Relaxed structures from a DFT study of H at the asymmetric 52.2° grain boundary (3 -4 0)/(2 -11 10) (Σ75) in fcc Ir

They can include metastable forms and reference structures, such as a clean host or a free molecule. Learned potentials proposed many of the starting structures, and made any amorphous part.

A form of the boundary (H8Ir239), relaxed in r2SCAN:
247
Lattice="9.8028 0 -0.0107 2.2622 11.3109 -0.0078 3.5334 0.0269 31.4452" pbc="T T T"
Ir 8.484 0.265 0.188
Ir 9.237 4.03 0.183
Ir 9.999 7.812 0.184
Ir 5.845 0.795 0.589
Ir 6.603 4.57 0.584
Ir 7.347 8.319 0.555
Ir 4.711 8.857 0.933
Ir 3.203 1.325 0.97
Ir 3.946 5.097 0.971
Ir 1.309 5.61 1.342
Ir 2.073 9.401 1.328
Ir 0.56 1.849 1.368
Ir 8.492 6.145 1.707
Ir 9.232 9.923 1.7
Ir 7.732 2.36 1.772
Ir 5.089 2.915 2.111
Ir 5.848 6.667 2.105
Ir 6.588 10.447 2.089
Ir 2.448 3.432 2.521
Ir 3.181 7.207 2.487
Ir 3.949 10.973 2.509
Ir 8.857 0.184 2.889
Ir 9.61 3.945 2.88
Ir 10.377 7.774 2.862
Ir 6.994 4.473 3.242
Ir 7.736 8.236 3.244
Ir 6.22 0.711 3.301
Ir 4.338 5.026 3.649
Ir 5.054 8.764 3.596
Ir 3.562 1.26 3.675
Ir 0.949 1.743 4.039
Ir 1.696 5.543 4.04
Ir 2.465 9.374 4.056
Ir 8.908 6.074 4.368
Ir 9.593 9.829 4.385
Ir 8.087 2.207 4.55
Ir 6.936 10.277 4.715
Ir 5.444 2.864 4.776
Ir 6.264 6.577 4.764
Ir 2.837 3.425 5.184
Ir 3.586 7.12 5.175
Ir 4.387 10.962 5.277
Ir 10.837 7.687 5.49
Ir 10.022 3.811 5.567
Ir 7.431 4.442 5.868
H 9.77 10.746 5.937
Ir 6.13 0.696 5.974
Ir 8.189 8.231 6.036
Ir 5.505 8.572 6.165
Ir 4.788 4.935 6.273
Ir 9.753 1.292 6.45
Ir 12.281 9.77 6.64
Ir 2.245 5.478 6.88
Ir 9.357 5.954 6.942
Ir 3.765 1.901 6.971
Ir 6.367 10.682 7.209
H 6.423 3.762 7.356
Ir 6.722 6.526 7.376
Ir 7.548 2.396 7.526
Ir 10.159 11.049 7.68
Ir 11.258 3.011 7.884
H 11.594 6.917 7.907
Ir 10.312 8.378 7.885
H 10.254 4.583 7.953
Ir 1.762 0.283 8.067
Ir 4.336 8.96 8.374
Ir 4.503 6.277 8.469
Ir 5.115 3.549 8.564
Ir 5.615 0.893 8.654
Ir 8.146 9.501 8.755
Ir 9.37 1.452 9.139
Ir 8.934 4.168 9.065
Ir 8.545 6.886 9.148
Ir 11.944 10.035 9.329
Ir 2.823 4.658 9.531
Ir 12.258 7.369 9.504
Ir 3.253 1.978 9.639
Ir 5.932 10.6 9.832
Ir 6.228 7.89 9.895
Ir 6.614 5.264 9.987
Ir 7.06 2.577 10.178
Ir 9.694 11.16 10.349
Ir 10.042 8.488 10.545
Ir 10.801 3.101 10.696
Ir 10.41 5.789 10.651
Ir 1.379 0.406 10.824
Ir 4.034 9.029 11.019
Ir 4.359 6.333 11.134
Ir 4.757 3.652 11.211
Ir 5.142 0.959 11.348
Ir 7.763 9.576 11.489
Ir 8.514 4.214 11.725
Ir 8.155 6.896 11.699
Ir 8.9 1.504 11.858
Ir 11.56 10.142 12.038
Ir 11.927 7.453 12.176
Ir 2.508 4.752 12.252
Ir 2.871 2.068 12.361
Ir 5.517 10.689 12.526
Ir 5.892 7.996 12.662
Ir 6.265 5.31 12.772
Ir 6.64 2.626 12.877
Ir 9.285 11.241 13.023
Ir 9.657 8.559 13.198
Ir 10.041 5.861 13.317
Ir 10.415 3.173 13.387
Ir 10.807 0.491 13.541
Ir 3.637 9.114 13.699
Ir 4.006 6.419 13.809
Ir 4.391 3.72 13.918
Ir 4.768 1.037 14.049
Ir 7.404 9.66 14.188
Ir 7.772 6.975 14.345
Ir 8.16 4.28 14.416
Ir 8.532 1.589 14.557
Ir 11.174 10.217 14.708
Ir 11.558 7.528 14.838
Ir 11.932 4.832 14.944
Ir 2.503 2.144 15.067
Ir 5.145 10.767 15.215
Ir 5.521 8.076 15.354
Ir 5.895 5.383 15.464
Ir 6.277 2.695 15.579
Ir 8.913 11.317 15.717
Ir 9.287 8.628 15.87
Ir 9.669 5.94 15.985
Ir 10.043 3.247 16.095
Ir 10.419 0.556 16.234
Ir 13.061 9.179 16.382
Ir 3.632 6.491 16.505
Ir 4.006 3.795 16.611
Ir 4.39 1.106 16.741
Ir 7.033 9.734 16.892
Ir 7.404 7.043 17.033
Ir 7.792 4.348 17.104
Ir 8.16 1.663 17.261
Ir 10.796 10.286 17.4
Ir 11.173 7.603 17.531
Ir 11.558 4.905 17.64
Ir 11.927 2.209 17.75
Ir 4.757 10.832 17.908
Ir 5.523 5.462 18.132
Ir 5.15 8.15 18.062
Ir 5.907 2.764 18.251
Ir 6.279 0.083 18.426
Ir 8.924 8.698 18.572
Ir 9.299 6.013 18.677
Ir 9.673 3.327 18.787
Ir 10.047 0.634 18.923
Ir 12.693 9.255 19.088
Ir 13.056 6.572 19.197
Ir 3.637 3.87 19.273
Ir 4.004 1.181 19.411
Ir 6.665 9.819 19.591
Ir 7.409 4.427 19.75
Ir 7.05 7.109 19.724
Ir 7.801 1.747 19.96
Ir 10.422 10.364 20.101
Ir 10.807 7.671 20.238
Ir 11.205 4.99 20.315
Ir 11.531 2.294 20.43
Ir 14.185 10.917 20.625
Ir 5.155 5.534 20.798
Ir 4.763 8.222 20.753
Ir 5.522 2.835 20.904
Ir 5.87 0.163 21.1
Ir 8.504 8.746 21.271
Ir 8.951 6.059 21.462
Ir 9.633 0.723 21.617
Ir 9.336 3.433 21.554
Ir 12.311 9.345 21.81
Ir 3.306 3.954 21.945
Ir 12.741 6.665 21.918
Ir 3.621 1.288 22.12
Ir 7.019 4.437 22.301
Ir 6.195 9.871 22.31
Ir 6.631 7.155 22.384
Ir 7.418 1.822 22.694
Ir 9.949 10.43 22.795
Ir 10.449 7.775 22.885
Ir 11.061 5.046 22.98
Ir 11.229 2.363 23.075
Ir 13.802 11.04 23.382
H 3.971 4.406 23.542
H 5.311 6.74 23.496
Ir 5.253 2.945 23.564
Ir 4.306 8.312 23.565
Ir 5.405 0.274 23.769
Ir 8.016 8.927 23.923
Ir 8.842 4.798 24.073
H 9.142 7.561 24.093
Ir 9.198 0.641 24.24
Ir 6.207 5.369 24.507
Ir 11.8 9.422 24.478
Ir 13.32 5.845 24.569
Ir 3.283 1.553 24.809
Ir 5.811 10.031 24.999
Ir 10.776 6.388 25.176
Ir 10.059 2.751 25.284
Ir 7.376 3.092 25.413
H 5.794 0.577 25.512
Ir 9.434 10.627 25.475
Ir 8.133 6.881 25.581
Ir 5.542 7.512 25.882
Ir 4.728 3.636 25.959
Ir 11.177 0.361 26.172
Ir 11.978 4.203 26.274
Ir 12.727 7.898 26.265
Ir 8.628 1.046 26.734
Ir 9.3 4.746 26.685
Ir 10.12 8.459 26.673
Ir 7.478 9.116 26.899
Ir 5.971 1.494 27.064
Ir 6.656 5.249 27.081
Ir 13.099 1.949 27.393
Ir 13.868 5.781 27.409
Ir 14.616 9.58 27.41
Ir 11.226 6.297 27.8
Ir 12.002 10.063 27.774
Ir 10.51 2.559 27.853
Ir 9.344 10.612 28.148
Ir 7.828 3.087 28.205
Ir 8.57 6.85 28.207
Ir 5.187 3.549 28.587
Ir 5.955 7.378 28.569
Ir 6.707 11.139 28.56
Ir 11.615 0.35 28.94
Ir 13.117 7.891 28.928
Ir 12.383 4.116 28.962
Ir 9.717 4.656 29.344
Ir 10.475 8.408 29.338
Ir 8.976 0.876 29.36
Ir 6.332 1.4 29.749
Ir 7.072 5.178 29.742
Ir 7.832 8.963 29.677
Ir 13.491 1.922 30.121
Ir 14.255 5.713 30.107
Ir 15.005 9.474 30.081
Ir 10.853 2.467 30.516
Ir 11.619 6.226 30.478
Ir 12.361 9.998 30.479
Ir 8.217 3.004 30.894
Ir 8.961 6.753 30.865
Ir 9.719 10.528 30.86
Ir 5.565 3.511 31.265
Ir 6.327 7.293 31.266
Ir 7.08 11.058 31.261

A form of the boundary (H8Ir239), relaxed in r2SCAN:
247
Lattice="9.8028 0 -0.0112 2.2622 11.3109 -0.0068 3.5309 0.0439 31.45" pbc="T T T"
Ir 8.484 0.264 0.19
Ir 9.236 4.029 0.182
Ir 10 7.813 0.184
Ir 5.845 0.794 0.589
Ir 6.602 4.569 0.582
Ir 7.347 8.32 0.553
Ir 4.712 8.859 0.932
Ir 3.203 1.325 0.97
Ir 3.945 5.095 0.973
Ir 1.31 5.611 1.341
Ir 2.074 9.401 1.329
Ir 0.559 1.849 1.367
Ir 8.492 6.148 1.703
Ir 9.232 9.923 1.701
Ir 7.732 2.359 1.772
Ir 5.09 2.915 2.118
Ir 5.846 6.668 2.103
Ir 6.588 10.447 2.09
Ir 2.448 3.43 2.521
Ir 3.182 7.208 2.488
Ir 3.95 10.975 2.509
Ir 8.858 0.183 2.892
Ir 9.608 3.945 2.876
Ir 10.376 7.773 2.863
Ir 6.994 4.475 3.233
Ir 7.732 8.233 3.246
Ir 6.219 0.709 3.302
Ir 5.051 8.762 3.595
Ir 3.564 1.262 3.679
Ir 4.34 5.025 3.652
Ir 0.947 1.743 4.04
Ir 1.7 5.547 4.035
Ir 2.464 9.374 4.06
Ir 8.909 6.07 4.364
Ir 9.59 9.828 4.386
Ir 8.088 2.214 4.542
Ir 6.93 10.276 4.716
Ir 5.454 2.864 4.791
Ir 6.259 6.571 4.765
Ir 2.838 3.429 5.18
Ir 3.589 7.114 5.176
Ir 4.385 10.961 5.272
Ir 10.836 7.69 5.492
Ir 10.035 3.826 5.552
Ir 7.41 4.445 5.863
H 9.783 10.747 5.931
Ir 6.138 0.686 5.968
Ir 8.184 8.234 6.038
Ir 5.502 8.572 6.165
Ir 4.803 4.914 6.293
Ir 9.736 1.317 6.454
Ir 12.277 9.784 6.642
Ir 2.249 5.477 6.881
Ir 9.367 5.978 6.937
Ir 3.766 1.909 6.966
Ir 6.355 10.686 7.212
Ir 6.715 6.52 7.372
Ir 7.472 2.391 7.535
H 7.911 4.098 7.639
Ir 10.156 11.06 7.683
Ir 11.249 3.021 7.887
H 11.6 6.926 7.907
Ir 10.311 8.389 7.888
H 10.27 4.597 7.966
Ir 1.754 0.297 8.061
Ir 4.334 8.973 8.375
Ir 5.143 3.543 8.542
Ir 4.498 6.283 8.467
Ir 5.602 0.902 8.658
Ir 8.14 9.509 8.755
Ir 9.36 1.458 9.139
Ir 8.952 4.194 9.099
Ir 8.538 6.902 9.147
Ir 11.94 10.047 9.33
Ir 2.818 4.671 9.535
Ir 12.256 7.378 9.504
Ir 3.262 1.998 9.63
Ir 5.924 10.606 9.836
Ir 6.223 7.902 9.9
Ir 6.607 5.276 9.986
Ir 7.044 2.585 10.185
Ir 9.692 11.169 10.352
Ir 10.04 8.5 10.548
Ir 10.807 3.101 10.709
Ir 10.407 5.797 10.655
Ir 1.379 0.423 10.819
Ir 4.028 9.039 11.022
Ir 4.358 6.342 11.134
Ir 4.755 3.665 11.201
Ir 5.139 0.97 11.348
Ir 7.759 9.587 11.49
Ir 8.512 4.22 11.742
Ir 8.156 6.907 11.7
Ir 8.898 1.513 11.862
Ir 11.557 10.151 12.04
Ir 11.926 7.463 12.179
Ir 2.506 4.761 12.255
Ir 2.875 2.076 12.365
Ir 5.515 10.698 12.527
Ir 5.888 8.006 12.664
Ir 6.265 5.32 12.773
Ir 6.638 2.635 12.88
Ir 9.282 11.251 13.026
Ir 9.654 8.57 13.199
Ir 10.039 5.872 13.322
Ir 10.413 3.182 13.391
Ir 10.806 0.501 13.542
Ir 3.635 9.125 13.703
Ir 4.004 6.428 13.81
Ir 4.39 3.731 13.917
Ir 4.766 1.047 14.05
Ir 7.402 9.67 14.19
Ir 7.771 6.985 14.345
Ir 8.156 4.29 14.424
Ir 8.53 1.599 14.561
Ir 11.173 10.227 14.71
Ir 11.556 7.538 14.842
Ir 11.931 4.842 14.947
Ir 2.502 2.154 15.069
Ir 5.142 10.776 15.218
Ir 5.519 8.086 15.355
Ir 5.893 5.393 15.466
Ir 6.275 2.705 15.583
Ir 8.911 11.327 15.72
Ir 9.285 8.638 15.871
Ir 9.667 5.95 15.988
Ir 10.041 3.257 16.1
Ir 10.418 0.567 16.236
Ir 13.058 9.189 16.385
Ir 3.629 6.501 16.507
Ir 4.005 3.805 16.612
Ir 4.387 1.116 16.744
Ir 7.03 9.744 16.893
Ir 7.404 7.053 17.03
Ir 7.79 4.358 17.109
Ir 8.158 1.673 17.264
Ir 10.795 10.296 17.404
Ir 11.17 7.613 17.537
Ir 11.556 4.915 17.644
Ir 11.925 2.218 17.752
Ir 4.754 10.842 17.912
Ir 5.521 5.471 18.132
Ir 5.147 8.161 18.063
Ir 5.906 2.773 18.255
Ir 6.278 0.092 18.428
Ir 8.922 8.708 18.574
Ir 9.296 6.024 18.681
Ir 9.672 3.337 18.79
Ir 10.045 0.645 18.927
Ir 12.685 9.267 19.089
Ir 13.054 6.582 19.199
Ir 3.634 3.88 19.275
Ir 4.003 1.192 19.414
Ir 6.662 9.83 19.592
Ir 7.048 7.123 19.712
Ir 7.404 4.437 19.754
Ir 7.801 1.756 19.964
Ir 10.421 10.374 20.106
Ir 11.203 5.001 20.321
Ir 10.805 7.678 20.253
Ir 11.532 2.305 20.432
Ir 14.181 10.921 20.635
Ir 4.753 8.242 20.745
Ir 5.154 5.546 20.799
Ir 5.52 2.843 20.906
Ir 5.868 0.174 21.102
Ir 8.516 8.758 21.269
Ir 8.953 6.067 21.468
Ir 9.636 0.737 21.618
Ir 9.337 3.441 21.555
Ir 12.298 9.345 21.824
Ir 12.743 6.672 21.919
Ir 3.304 3.965 21.95
Ir 3.62 1.296 22.124
Ir 7.022 4.441 22.307
Ir 6.2 9.885 22.315
Ir 6.609 7.149 22.355
Ir 7.42 1.834 22.7
Ir 9.958 10.441 22.796
Ir 10.417 7.8 22.912
Ir 11.062 5.06 22.987
Ir 11.226 2.37 23.079
Ir 13.806 11.046 23.393
H 3.96 4.417 23.548
H 5.291 6.746 23.488
Ir 5.249 2.954 23.566
Ir 4.312 8.322 23.567
Ir 5.404 0.283 23.771
H 7.649 7.245 23.815
Ir 8.088 8.952 23.919
Ir 8.845 4.823 24.082
Ir 9.206 0.657 24.242
Ir 6.193 5.365 24.517
Ir 11.795 9.434 24.488
Ir 13.311 5.866 24.573
Ir 3.284 1.559 24.812
Ir 5.824 10.026 25
Ir 10.757 6.429 25.161
Ir 10.058 2.771 25.289
Ir 7.377 3.109 25.416
H 5.777 0.596 25.523
Ir 9.422 10.657 25.486
Ir 8.151 6.898 25.591
Ir 5.525 7.517 25.902
Ir 4.724 3.653 25.962
Ir 11.175 0.383 26.182
Ir 11.971 4.229 26.278
Ir 12.722 7.914 26.274
Ir 8.63 1.067 26.738
Ir 9.301 4.772 26.689
Ir 10.106 8.479 26.663
Ir 7.472 9.129 26.912
Ir 5.97 1.515 27.068
Ir 6.651 5.273 27.09
Ir 13.097 1.969 27.394
Ir 13.86 5.796 27.419
Ir 14.613 9.6 27.414
Ir 11.22 6.318 27.802
Ir 11.996 10.082 27.775
Ir 10.509 2.581 27.859
Ir 7.828 3.11 28.208
Ir 8.566 6.868 28.221
Ir 9.342 10.634 28.152
Ir 5.184 3.57 28.591
Ir 5.952 7.398 28.578
Ir 6.702 11.16 28.562
Ir 11.61 0.369 28.946
Ir 13.112 7.913 28.933
Ir 12.378 4.135 28.966
Ir 10.47 8.429 29.336
Ir 8.972 0.896 29.364
Ir 9.714 4.675 29.351
Ir 7.828 8.984 29.682
Ir 6.328 1.42 29.753
Ir 7.068 5.196 29.751
Ir 13.486 1.942 30.125
Ir 14.25 5.732 30.113
Ir 15.001 9.494 30.087
Ir 10.848 2.484 30.522
Ir 11.615 6.248 30.481
Ir 12.357 10.018 30.484
Ir 8.213 3.023 30.901
Ir 8.958 6.774 30.872
Ir 9.716 10.549 30.865
Ir 5.56 3.53 31.27
Ir 6.324 7.314 31.272
Ir 7.076 11.079 31.264

A form of the boundary (H8Ir239), relaxed in r2SCAN:
247
Lattice="9.8028 0 -0.0067 2.2622 11.3109 -0.0104 3.505 0.1058 31.4444" pbc="T T T"
Ir 8.482 0.265 0.187
Ir 9.237 4.03 0.188
Ir 9.998 7.812 0.184
Ir 5.844 0.796 0.589
Ir 6.603 4.568 0.588
Ir 7.346 8.319 0.555
Ir 4.711 8.857 0.935
Ir 3.203 1.325 0.97
Ir 3.947 5.097 0.972
Ir 1.31 5.611 1.341
Ir 2.071 9.402 1.326
Ir 0.56 1.849 1.367
Ir 8.49 6.146 1.708
Ir 9.23 9.924 1.699
Ir 7.733 2.359 1.769
Ir 5.092 2.91 2.115
Ir 5.848 6.668 2.104
Ir 6.587 10.448 2.09
Ir 2.449 3.432 2.521
Ir 3.182 7.21 2.48
Ir 3.95 10.974 2.51
Ir 8.855 0.185 2.889
Ir 9.612 3.947 2.877
Ir 10.374 7.772 2.862
Ir 7.732 8.234 3.247
Ir 6.222 0.713 3.301
Ir 7.001 4.468 3.254
Ir 4.343 5.02 3.645
Ir 5.059 8.766 3.596
Ir 3.563 1.261 3.677
Ir 0.947 1.744 4.042
Ir 1.701 5.55 4.037
Ir 2.455 9.376 4.045
Ir 8.903 6.065 4.373
Ir 9.59 9.83 4.386
Ir 8.089 2.218 4.535
Ir 6.937 10.287 4.715
Ir 5.448 2.866 4.793
Ir 6.262 6.555 4.762
Ir 2.835 3.432 5.174
Ir 3.582 7.113 5.172
Ir 4.385 10.962 5.265
Ir 10.81 7.692 5.485
Ir 10.024 3.826 5.56
Ir 7.415 4.425 5.912
H 9.766 10.756 5.932
Ir 6.137 0.698 5.971
Ir 8.19 8.23 6.05
Ir 5.549 8.577 6.163
Ir 4.797 4.921 6.292
Ir 9.727 1.33 6.457
H 3.597 8.237 6.567
Ir 12.244 9.835 6.641
Ir 2.243 5.479 6.888
Ir 9.357 5.963 6.947
Ir 3.763 1.933 6.974
Ir 6.352 10.708 7.215
Ir 6.72 6.497 7.37
Ir 7.485 2.456 7.543
Ir 10.143 11.094 7.689
Ir 11.246 3.038 7.902
H 11.611 6.947 7.887
Ir 10.304 8.412 7.883
H 10.263 4.623 7.972
Ir 1.751 0.319 8.065
Ir 4.34 8.991 8.384
Ir 5.15 3.57 8.539
Ir 4.516 6.286 8.497
Ir 5.609 0.934 8.649
Ir 8.134 9.53 8.757
Ir 9.349 1.494 9.132
Ir 8.917 4.201 9.057
Ir 8.535 6.922 9.145
Ir 11.932 10.068 9.332
Ir 2.807 4.695 9.536
Ir 12.252 7.395 9.496
Ir 3.259 2.022 9.629
Ir 5.927 10.639 9.837
Ir 6.222 7.925 9.909
Ir 6.608 5.295 9.982
Ir 7.047 2.615 10.169
Ir 9.686 11.193 10.35
Ir 10.035 8.521 10.543
Ir 10.4 5.823 10.65
Ir 10.789 3.135 10.694
Ir 1.372 0.447 10.816
Ir 4.023 9.063 11.018
Ir 4.35 6.366 11.142
Ir 4.751 3.687 11.2
Ir 5.135 0.993 11.348
Ir 7.756 9.611 11.489
Ir 8.506 4.246 11.725
Ir 8.152 6.93 11.697
Ir 8.892 1.538 11.86
Ir 11.551 10.177 12.036
Ir 11.921 7.487 12.175
Ir 2.498 4.784 12.252
Ir 2.864 2.104 12.357
Ir 5.509 10.724 12.523
Ir 5.882 8.03 12.663
Ir 6.26 5.344 12.77
Ir 6.632 2.659 12.878
Ir 9.277 11.276 13.022
Ir 9.65 8.594 13.196
Ir 10.034 5.894 13.317
Ir 10.407 3.206 13.386
Ir 10.8 0.526 13.537
Ir 3.628 9.149 13.696
Ir 3.998 6.452 13.811
Ir 4.384 3.755 13.914
Ir 4.76 1.072 14.047
Ir 7.395 9.695 14.187
Ir 7.766 7.009 14.342
Ir 8.152 4.314 14.416
Ir 8.525 1.624 14.557
Ir 11.167 10.251 14.707
Ir 11.55 7.562 14.839
Ir 11.925 4.866 14.943
Ir 2.495 2.178 15.065
Ir 5.135 10.801 15.214
Ir 5.513 8.11 15.351
Ir 5.887 5.417 15.463
Ir 6.269 2.729 15.579
Ir 8.905 11.352 15.713
Ir 9.279 8.663 15.868
Ir 9.661 5.975 15.984
Ir 10.035 3.282 16.095
Ir 10.413 0.591 16.233
Ir 13.053 9.214 16.382
Ir 3.624 6.526 16.504
Ir 3.999 3.83 16.608
Ir 4.381 1.141 16.74
Ir 7.024 9.768 16.89
Ir 7.397 7.078 17.031
Ir 7.783 4.383 17.105
Ir 8.153 1.697 17.26
Ir 10.788 10.321 17.4
Ir 11.165 7.638 17.533
Ir 11.551 4.94 17.636
Ir 11.921 2.243 17.75
Ir 4.749 10.866 17.909
Ir 5.515 5.498 18.129
Ir 5.142 8.186 18.061
Ir 5.898 2.798 18.25
Ir 6.271 0.116 18.425
Ir 8.916 8.733 18.569
Ir 9.289 6.048 18.677
Ir 9.666 3.362 18.784
Ir 10.04 0.668 18.924
Ir 12.685 9.288 19.09
Ir 13.051 6.608 19.195
Ir 3.628 3.905 19.272
Ir 3.997 1.215 19.411
Ir 6.657 9.854 19.587
Ir 7.397 4.462 19.749
Ir 7.043 7.146 19.722
Ir 7.793 1.781 19.957
Ir 10.414 10.399 20.099
Ir 10.798 7.706 20.247
Ir 11.199 5.027 20.305
Ir 11.525 2.329 20.429
Ir 14.176 10.945 20.631
Ir 5.149 5.569 20.797
Ir 4.76 8.258 20.753
Ir 5.514 2.871 20.904
Ir 5.863 0.199 21.096
Ir 8.502 8.777 21.277
Ir 9.326 3.467 21.538
Ir 8.941 6.097 21.465
Ir 9.622 0.753 21.61
Ir 12.289 9.37 21.817
Ir 12.742 6.697 21.91
Ir 3.297 3.997 21.951
Ir 3.616 1.324 22.115
Ir 7.014 4.47 22.302
Ir 6.2 9.898 22.315
Ir 6.632 7.192 22.39
Ir 7.415 1.862 22.69
Ir 9.94 10.458 22.798
Ir 11.033 5.106 22.95
Ir 10.398 7.822 22.908
Ir 11.209 2.401 23.062
Ir 13.798 11.074 23.382
H 5.286 6.769 23.475
Ir 4.302 8.354 23.545
Ir 5.245 2.98 23.564
H 3.938 4.445 23.56
Ir 5.406 0.298 23.758
Ir 8.064 8.936 23.904
Ir 8.828 4.895 24.077
Ir 9.196 0.684 24.232
Ir 6.192 5.429 24.5
Ir 11.786 9.459 24.473
Ir 13.306 5.913 24.559
Ir 3.305 1.557 24.806
H 11.951 3.155 24.879
Ir 5.822 10.062 24.99
Ir 10.752 6.471 25.155
Ir 10 2.815 25.284
Ir 7.359 3.162 25.397
H 5.783 0.636 25.514
Ir 8.133 6.967 25.535
Ir 9.412 10.695 25.476
Ir 5.525 7.566 25.886
Ir 4.739 3.7 25.962
Ir 11.164 0.43 26.182
Ir 11.967 4.279 26.275
Ir 12.714 7.96 26.273
Ir 8.611 1.105 26.732
Ir 9.286 4.838 26.685
Ir 10.101 8.526 26.653
Ir 7.46 9.175 26.912
Ir 5.958 1.563 27.061
Ir 6.645 5.327 27.074
Ir 13.094 2.016 27.402
Ir 13.848 5.842 27.41
Ir 14.601 9.648 27.405
Ir 11.205 6.372 27.802
Ir 11.986 10.131 27.77
Ir 10.49 2.626 27.851
Ir 9.327 10.679 28.146
Ir 7.817 3.159 28.2
Ir 8.547 6.925 28.193
Ir 5.174 3.62 28.585
Ir 5.937 7.445 28.569
Ir 6.693 11.208 28.558
Ir 11.599 0.418 28.937
Ir 13.099 7.96 28.926
Ir 12.366 4.182 28.967
Ir 9.701 4.724 29.343
Ir 10.457 8.482 29.332
Ir 8.962 0.944 29.357
Ir 6.319 1.469 29.748
Ir 7.059 5.246 29.739
Ir 7.816 9.033 29.678
Ir 13.478 1.99 30.12
Ir 14.239 5.781 30.106
Ir 14.989 9.543 30.08
Ir 10.838 2.535 30.511
Ir 11.602 6.295 30.475
Ir 12.346 10.067 30.477
Ir 8.202 3.074 30.892
Ir 8.946 6.824 30.859
Ir 9.705 10.596 30.858
Ir 5.551 3.58 31.263
Ir 6.312 7.362 31.259
Ir 7.066 11.127 31.259
